Relaxed crystal structures

Rb2Au3Hg (Pmma), relaxed in r2SCAN:
{"group": "Pmma", "cell": {"a": 5.589, "b": 7.015, "c": 8.956}, "sites": [["Rb", "2e", 0.25, 0, 0.3777], ["Rb", "2f", 0.25, 0.5, 0.14], ["Au", "2a", 0, 0, 0], ["Au", "4k", 0.25, 0.2046, 0.7811], ["Hg", "2f", 0.25, 0.5, 0.5792]]}

Rb2KAu7 (Cmmm), relaxed in r2SCAN:
{"group": "Cmmm", "cell": {"a": 5.557, "b": 13.379, "c": 7.314}, "sites": [["K", "2b", 0.5, 0, 0], ["Rb", "4j", 0, 0.3373, 0.5], ["Au", "2d", 0, 0, 0.5], ["Au", "4e", 0.25, 0.25, 0], ["Au", "8n", 0, 0.1064, 0.1944]]}

Rb3Pt2Au5 (Cmmm), relaxed in r2SCAN:
{"group": "Cmmm", "cell": {"a": 5.491, "b": 13.028, "c": 7.357}, "sites": [["Rb", "2b", 0.5, 0, 0], ["Rb", "4j", 0, 0.3363, 0.5], ["Au", "2d", 0, 0, 0.5], ["Pt", "4e", 0.25, 0.25, 0], ["Au", "8n", 0, 0.1084, 0.1938]]}

Rb3Ag2Au5 (Cmmm), relaxed in r2SCAN:
{"group": "Cmmm", "cell": {"a": 5.659, "b": 13.567, "c": 7.269}, "sites": [["Rb", "2b", 0.5, 0, 0], ["Rb", "4j", 0, 0.3376, 0.5], ["Au", "2d", 0, 0, 0.5], ["Ag", "4e", 0.25, 0.25, 0], ["Au", "8n", 0, 0.1083, 0.1946]]}

Rb2KAu6 (P4/mmm), relaxed in r2SCAN:
{"group": "P4/mmm", "cell": {"a": 6.608, "c": 6.69}, "sites": [["K", "1c", 0.5, 0.5, 0], ["Rb", "2e", 0, 0.5, 0.5], ["Au", "4l", 0.3023, 0, 0], ["Au", "2g", 0, 0, 0.3038]]}

Rb2KAu7 (P-3m1), relaxed in r2SCAN:
{"group": "P-3m1", "cell": {"a": 5.687, "c": 18.807}, "sites": [["Au", "1a", 0, 0, 0], ["Au", "6i", 0.1647, -0.1647, 0.1263], ["Au", "3f", 0.5, 0, 0.5], ["Au", "2d", "1/3", "2/3", 0.244], ["Au", "2d", "1/3", "2/3", 0.3812], ["K", "2d", "1/3", "2/3", 0.9657], ["Rb", "2d", "1/3", "2/3", 0.7436], ["Rb", "2c", 0, 0, 0.3771]]}

Rb2Ag3Au2 (R-3m), relaxed in r2SCAN:
{"group": "R-3m", "cell": {"a": 5.752, "c": 21.031}, "sites": [["Ag", "9e", 0.5, 0, 0], ["Rb", "6c", 0, 0, 0.1161], ["Au", "6c", 0, 0, 0.4379]]}

Rb2Pt3Au2 (R-3m), relaxed in r2SCAN:
{"group": "R-3m", "cell": {"a": 5.424, "c": 21.019}, "sites": [["Pt", "9e", 0.5, 0, 0], ["Rb", "6c", 0, 0, 0.1091], ["Au", "6c", 0, 0, 0.4389]]}

Rb2KAu7 (P3m1), relaxed in r2SCAN:
{"group": "P3m1", "cell": {"a": 5.688, "c": 18.982}, "sites": [["Au", "1a", 0, 0, 0], ["Au", "3d", 0.1633, -0.1633, 0.1322], ["Au", "1b", "1/3", "2/3", 0.2471], ["Au", "1b", "1/3", "2/3", 0.382], ["Au", "3d", 0.5003, -0.5003, 0.4985], ["Au", "1c", "2/3", "1/3", 0.6161], ["Au", "1c", "2/3", "1/3", 0.7518], ["Au", "3d", 0.8365, -0.8365, 0.8677], ["K", "1c", "2/3", "1/3", 0.2532], ["K", "1a", 0, 0, 0.3843], ["Rb", "1a", 0, 0, 0.6203], ["Rb", "1b", "1/3", "2/3", 0.7398], ["Rb", "1c", "2/3", "1/3", 0.0338], ["Rb", "1b", "1/3", "2/3", 0.9661]]}

Rb2KAu7 (R3m), relaxed in r2SCAN:
{"group": "R3m", "cell": {"a": 5.627, "c": 58.656}, "sites": [["Au", "3a", 0, 0, 0], ["Au", "9b", 0.1688, -0.1688, 0.0455], ["Au", "3a", 0, 0, 0.0841], ["Au", "3a", 0, 0, 0.128], ["Au", "9b", 0.8331, -0.8331, 0.1663], ["Au", "3a", 0, 0, 0.8715], ["Au", "3a", 0, 0, 0.9157], ["Au", "9b", 0.8315, -0.8315, 0.9546], ["K", "3a", 0, 0, 0.7505], ["K", "3a", 0, 0, 0.4623], ["Rb", "3a", 0, 0, 0.5399], ["Rb", "3a", 0, 0, 0.2476], ["Rb", "3a", 0, 0, 0.6787], ["Rb", "3a", 0, 0, 0.3214]]}

Rb2NaAu7 (P3m1), relaxed in r2SCAN:
{"group": "P3m1", "cell": {"a": 5.629, "c": 18.846}, "sites": [["Au", "1a", 0, 0, 0], ["Au", "3d", 0.1648, -0.1648, 0.1279], ["Au", "1b", "1/3", "2/3", 0.2453], ["Au", "1b", "1/3", "2/3", 0.3814], ["Au", "3d", 0.5005, -0.5005, 0.4989], ["Au", "1c", "2/3", "1/3", 0.6188], ["Au", "1c", "2/3", "1/3", 0.7558], ["Au", "3d", 0.8351, -0.8351, 0.8743], ["Na", "1c", "2/3", "1/3", 0.2198], ["Rb", "1a", 0, 0, 0.3549], ["Rb", "1a", 0, 0, 0.6187], ["Rb", "1b", "1/3", "2/3", 0.7423], ["Rb", "1c", "2/3", "1/3", 0.0303], ["Na", "1b", "1/3", "2/3", 0.9537]]}
